Relaxed point defects in NiGeO2 (P21)

Each is one defect in a periodic cell, named by the atoms that it adds and removes. Nearby atoms may have rearranged, and its site needn't be the most stable one. Unless it was free, the lattice is the bulk crystal's, which may come from another functional.

One O vacancy (Ge20Ni20O39), relaxed in r2SCAN+U:
79
Lattice="-9.3908 -4.9424 0.0116 3.1868 0 -10.6942 -0.0848 -9.8848 16.0355" pbc="T T T"
Ni -6.591 -4.892 -8.778
O 1.514 -1.435 -8.475
O -1.527 -4.089 -7.518
Ni -2.868 -2.69 -7.123
Ni 1.859 -2.635 -7.052
Ge -5.031 -3.773 -6.708
Ge -0.235 -3.559 -6.382
O -6.193 -7.44 -5.55
O -1.56 -2.503 -5.583
O -4.84 -4.959 -5.312
O -0.098 -4.932 -5.197
Ge -6.103 -6.013 -4.424
Ge -1.407 -6.015 -4.424
Ni -3.498 -5.015 -3.78
Ni -8.201 -5.098 -3.729
Ni 1.214 -5.084 -3.674
O -0.126 -1.556 -3.281
O -4.797 -6.413 -3.248
O -3.135 -4.01 -2.188
O 1.599 -3.959 -2.185
Ni -4.418 -7.506 -1.741
Ni 0.253 -2.586 -1.739
Ge -1.809 -8.502 -1.053
Ge -1.809 -3.546 -1.056
Ge -6.522 -8.394 -0.993
O -3.089 -7.405 -0.24
O -7.862 -7.335 -0.182
O -3.027 -2.389 -0.233
O -6.407 -9.808 0.145
O -1.73 -4.914 0.145
O -6.468 -4.897 0.181
Ge -3 -6.031 0.943
Ge 1.721 -6.026 0.88
Ge -7.76 -5.958 1.015
Ni -5.033 -10.073 1.587
Ni -5.094 -5.113 1.633
Ni -0.369 -5.107 1.614
O -6.368 -11.461 2.038
O -6.435 -6.486 2.12
O -1.678 -6.523 2.07
O -4.686 -8.991 3.119
O -0.012 -4.033 3.142
O -0.017 -9.088 3.224
Ni -6.025 -12.515 3.572
Ni -6.01 -7.588 3.602
Ni -1.307 -7.613 3.576
Ge -8.094 -8.511 4.309
Ge -3.393 -8.51 4.284
Ge 1.306 -8.505 4.318
O -4.726 -12.344 5.091
O -4.672 -7.412 5.095
O 0.005 -7.388 5.06
O -8.008 -9.885 5.491
O -3.308 -9.902 5.454
O 1.456 -9.767 5.622
Ge -4.612 -10.963 6.269
Ge 0.163 -10.909 6.328
Ge 0.106 -6.048 6.282
Ni -1.984 -10.08 6.958
Ni -6.683 -10.044 6.99
O -7.939 -11.519 7.377
O -3.315 -11.475 7.414
O -3.312 -6.48 7.456
O -1.627 -9.016 8.477
O -6.319 -8.947 8.492
Ni -7.604 -12.574 8.903
Ni -2.902 -7.582 8.944
Ge -0.264 -8.563 9.564
O -6.182 -12.387 10.223
O -1.499 -7.379 10.36
O -4.898 -9.896 10.81
O -0.221 -9.907 10.79
Ge -6.16 -11.075 11.518
Ge -1.521 -10.977 11.599
Ni -3.6 -10.08 12.341
O -4.878 -11.552 12.699
O -7.88 -13.913 13.825
Ni -4.509 -12.477 14.329
Ge -6.604 -13.424 15.007
